Relaxed structures: Cmcm HfSi2(010) on R-3c Ga2O3(01-12)

2 cells of HfSi2(010) on 1 of Ga2O3(01-12), with [10-1] along [2-1-10]; the film is strained by +3.2% and −3.3% in the plane and +0.4% along its normal. The learned potential PET-MAD placed the film on the substrate, for up to three pairs of terminations. DFT then relaxed up to 6 Å on each side of the interface, with the rest of the substrate held and the rest of the film rigid, and the same atoms of each slab alone.

The interface (20 Ga, 8 Hf, 30 O and 16 Si atoms), relaxed in r2SCAN+rVV10:
74
Lattice="4.9855 0 0 0 5.3197 0 0 0 44.8" pbc="T T F"
O 1.763 0.865 6.933
O 0.734 3.525 6.934
Ga 2.32 2.64 7.358
Ga 0.178 5.299 7.358
O 4.029 1.434 7.922
O 3.454 4.095 7.922
Ga 2.539 0.275 8.734
Ga 4.943 2.933 8.733
O 1.713 2.186 9.165
O 0.785 4.846 9.164
O 3.261 0.429 10.519
O 4.22 3.087 10.518
Ga 2.491 2.326 10.89
Ga 0.003 4.985 10.888
O 0.98 1.133 11.647
O 1.513 3.793 11.647
Ga 0 2.605 12.411
Ga 2.493 5.265 12.411
O 3.249 1.842 12.749
O 4.229 4.502 12.749
O 1.736 0.101 14.176
O 0.756 2.76 14.176
Ga 2.493 1.997 14.514
Ga 0 4.657 14.514
O 4.005 0.809 15.278
O 3.473 3.469 15.278
Ga 0 2.281 16.042
Ga 2.493 4.941 16.042
O 1.736 1.518 16.38
O 0.756 4.178 16.38
O 4.229 2.437 17.807
O 3.249 5.097 17.807
Ga 2.493 1.674 18.145
Ga 0 4.333 18.145
O 0.978 0.483 18.909
O 1.514 3.143 18.906
Ga 4.982 1.95 19.667
Ga 2.496 4.608 19.668
O 3.248 1.192 19.999
O 4.231 3.851 20.004
O 0.748 2.111 21.433
O 1.752 4.765 21.441
Ga 2.473 1.334 21.748
Ga 0.024 4.007 21.753
O 4.013 0.156 22.509
O 3.467 2.803 22.514
Ga 4.941 1.624 23.321
Ga 2.549 4.267 23.363
O 1.753 0.939 23.612
O 0.714 3.581 23.631
Hf 2.43 0.811 25.562
Hf 4.882 3.499 25.555
Si 4.893 0.835 26.142
Si 2.406 3.48 26.223
Si 1.148 2.06 27.79
Si 3.666 4.727 27.799
Hf 3.65 2.042 28.604
Hf 1.165 4.708 28.615
Si 2.396 0.719 30.709
Si 4.889 0.714 30.711
Si 2.396 3.374 30.711
Si 4.888 3.379 30.709
Hf 1.146 2.049 32.813
Hf 3.639 4.709 32.813
Si 3.639 2.05 33.585
Si 1.146 4.71 33.585
Si 2.395 0.717 35.142
Si 4.887 3.377 35.142
Hf 4.889 0.716 35.833
Hf 2.396 3.375 35.833
Si 1.155 2.041 37.984
Si 3.646 2.053 37.978
Si 1.153 4.713 37.978
Si 3.648 4.7 37.984

The strained slab of Cmcm HfSi2(010) alone (8 Hf and 16 Si atoms), relaxed in r2SCAN+rVV10:
24
Lattice="4.9855 0 0 0 5.3197 0 0 0 26.88" pbc="T T F"
Si 0.037 0.954 6.899
Hf 0.032 3.614 7.616
Hf 2.529 0.948 7.705
Si 2.525 3.607 8.401
Si 1.142 2.163 9.673
Si 3.902 5.047 9.679
Hf 3.699 2.337 10.638
Hf 1.347 4.874 10.638
Si 0.029 0.943 12.738
Si 2.522 0.948 12.736
Si 0.029 3.607 12.736
Si 2.522 3.603 12.738
Hf 1.273 2.278 14.84
Hf 3.765 4.938 14.84
Si 3.765 2.278 15.612
Si 1.273 4.938 15.612
Si 2.521 0.946 17.169
Si 0.028 3.606 17.169
Hf 0.03 0.944 17.86
Hf 2.522 3.604 17.86
Si 1.282 2.269 20.011
Si 3.772 2.282 20.005
Si 1.279 4.941 20.005
Si 3.774 4.929 20.011

The interface (20 Ga, 8 Hf, 30 O and 16 Si atoms), relaxed in r2SCAN+rVV10:
74
Lattice="4.9855 0 0 0 5.3197 0 0 0 44.8" pbc="T T F"
O 1.763 0.865 7.03
O 0.734 3.525 7.031
Ga 2.32 2.64 7.456
Ga 0.178 5.299 7.455
O 4.029 1.434 8.02
O 3.454 4.095 8.019
Ga 2.539 0.275 8.831
Ga 4.943 2.933 8.831
O 1.713 2.186 9.263
O 0.785 4.846 9.262
O 3.261 0.429 10.616
O 4.22 3.087 10.616
Ga 2.491 2.326 10.988
Ga 0.003 4.985 10.986
O 0.98 1.133 11.744
O 1.513 3.793 11.744
Ga 0 2.605 12.509
Ga 2.493 5.265 12.509
O 3.249 1.842 12.846
O 4.229 4.502 12.846
O 1.736 0.101 14.274
O 0.756 2.76 14.274
Ga 2.493 1.997 14.611
Ga 0 4.657 14.611
O 4.005 0.809 15.375
O 3.473 3.469 15.375
Ga 0 2.281 16.14
Ga 2.493 4.941 16.14
O 1.736 1.518 16.477
O 0.756 4.178 16.477
O 4.229 2.437 17.905
O 3.249 5.097 17.905
Ga 2.493 1.674 18.242
Ga 0 4.333 18.242
O 0.976 0.484 19.012
O 1.518 3.145 19.011
Ga 4.979 1.949 19.773
Ga 2.501 4.609 19.772
O 3.243 1.185 20.091
O 4.238 3.845 20.091
O 0.756 2.128 21.554
O 1.742 4.787 21.553
Ga 2.442 1.321 21.836
Ga 0.055 3.983 21.834
O 3.498 2.762 22.547
O 3.985 0.102 22.551
Ga 4.788 1.581 23.487
Ga 2.697 4.235 23.488
O 1.589 0.929 23.87
O 0.905 3.589 23.874
Si 1.661 0.936 25.601
Si 0.85 3.624 25.606
Si 3.998 1.512 25.751
Si 3.481 4.16 25.754
Hf 2.441 2.633 27.69
Hf 0.042 5.3 27.691
Si 4.959 2.65 28.488
Si 2.512 5.307 28.506
Si 3.74 1.325 30.049
Si 1.242 3.982 30.056
Hf 1.247 1.325 30.801
Hf 3.74 3.985 30.801
Si 0.001 2.651 32.904
Si 2.494 2.656 32.902
Si 0.001 5.316 32.902
Si 2.494 5.311 32.904
Hf 3.737 1.323 34.977
Hf 1.244 3.982 34.977
Si 1.244 1.323 35.825
Si 3.737 3.982 35.825
Si 2.49 2.651 37.582
Si 4.983 5.311 37.582
Hf 4.982 2.651 37.827
Hf 2.489 5.311 37.827

The strained slab of Cmcm HfSi2(010) alone (8 Hf and 16 Si atoms), relaxed in r2SCAN+rVV10:
24
Lattice="4.9855 0 0 0 5.3197 0 0 0 25.6" pbc="T T F"
Si 1.282 1.223 6.636
Si 3.776 1.348 6.631
Si 3.769 3.869 6.63
Si 1.287 3.994 6.636
Hf 2.509 2.615 8.838
Hf 0.016 5.275 8.83
Si 0.015 2.616 9.503
Si 2.507 5.276 9.503
Si 3.754 1.282 11.088
Si 1.261 3.942 11.087
Hf 1.261 1.282 11.871
Hf 3.754 3.942 11.871
Si 0.015 2.608 13.974
Si 2.507 2.613 13.972
Si 0.015 5.273 13.972
Si 2.508 5.268 13.974
Hf 3.751 1.279 16.047
Hf 1.258 3.939 16.047
Si 1.258 1.279 16.895
Si 3.751 3.939 16.895
Si 2.504 2.607 18.652
Si 0.011 5.267 18.652
Hf 0.01 2.608 18.897
Hf 2.503 5.268 18.897

The interface (20 Ga, 8 Hf, 30 O and 16 Si atoms), relaxed in r2SCAN+rVV10:
74
Lattice="4.9855 0 0 0 5.3197 0 0 0 44.8" pbc="T T F"
O 1.763 0.865 6.634
O 0.734 3.525 6.634
Ga 2.32 2.64 7.059
Ga 0.178 5.299 7.059
O 4.029 1.434 7.623
O 3.454 4.095 7.623
Ga 2.539 0.275 8.435
Ga 4.943 2.933 8.434
O 1.713 2.186 8.866
O 0.785 4.846 8.865
O 3.261 0.429 10.22
O 4.22 3.087 10.219
Ga 2.491 2.326 10.591
Ga 0.003 4.985 10.589
O 0.98 1.133 11.348
O 1.513 3.793 11.348
Ga 0 2.605 12.112
Ga 2.493 5.265 12.112
O 3.249 1.842 12.449
O 4.229 4.502 12.449
O 1.736 0.101 13.877
O 0.756 2.76 13.877
Ga 2.493 1.997 14.214
Ga 0 4.657 14.214
O 4.005 0.809 14.979
O 3.473 3.469 14.979
Ga 0 2.281 15.743
Ga 2.493 4.941 15.743
O 1.736 1.518 16.08
O 0.756 4.178 16.08
O 4.229 2.437 17.508
O 3.249 5.097 17.508
Ga 2.493 1.674 17.845
Ga 0 4.333 17.845
O 0.976 0.487 18.603
O 1.515 3.141 18.62
Ga 4.985 1.952 19.375
Ga 2.493 4.609 19.374
O 3.256 1.19 19.697
O 4.236 3.852 19.703
O 1.735 4.805 21.127
O 0.751 2.107 21.162
Ga 2.468 1.285 21.443
Ga 0.035 4.054 21.434
O 3.983 0.144 22.231
O 3.457 2.78 22.166
Ga 4.905 1.672 22.974
O 0.673 3.607 23.314
Ga 2.71 4.124 23.313
O 1.756 1.067 23.487
Si 2.821 1.235 24.859
Si 0.344 3.878 25.006
Hf 0.381 1.241 25.995
Hf 2.837 3.927 26.069
Si 1.589 2.57 28.126
Si 4.089 2.559 28.091
Si 1.592 5.228 28.119
Si 4.098 5.245 28.102
Hf 2.84 1.239 30.243
Hf 0.347 3.899 30.243
Si 0.347 1.24 31.015
Si 2.84 3.9 31.015
Si 1.596 2.567 32.557
Si 4.089 5.227 32.557
Hf 4.089 2.568 33.333
Hf 1.597 5.228 33.333
Si 0.348 1.235 35.446
Si 2.841 1.244 35.446
Si 0.348 3.904 35.446
Si 2.841 3.894 35.446
Hf 1.59 2.568 37.518
Hf 4.082 5.228 37.518
Si 4.082 2.569 38.231
Si 1.589 5.229 38.231

The strained slab of Cmcm HfSi2(010) alone (8 Hf and 16 Si atoms), relaxed in r2SCAN+rVV10:
24
Lattice="4.9855 0 0 0 5.3197 0 0 0 25.92" pbc="T T F"
Si 2.793 1.193 6.513
Si 0.3 3.853 6.514
Hf 0.3 1.193 7.211
Hf 2.793 3.853 7.211
Si 1.547 2.522 9.305
Si 4.04 2.523 9.303
Si 1.548 5.183 9.303
Si 4.04 5.182 9.305
Hf 2.795 1.193 11.416
Hf 0.303 3.853 11.416
Si 0.303 1.193 12.188
Si 2.795 3.853 12.188
Si 1.552 2.52 13.731
Si 4.044 5.18 13.731
Hf 4.045 2.521 14.507
Hf 1.552 5.181 14.507
Si 0.304 1.188 16.619
Si 2.797 1.197 16.619
Si 2.796 3.848 16.619
Si 0.304 3.857 16.619
Hf 1.545 2.522 18.692
Hf 4.038 5.181 18.692
Si 4.038 2.522 19.405
Si 1.545 5.182 19.405
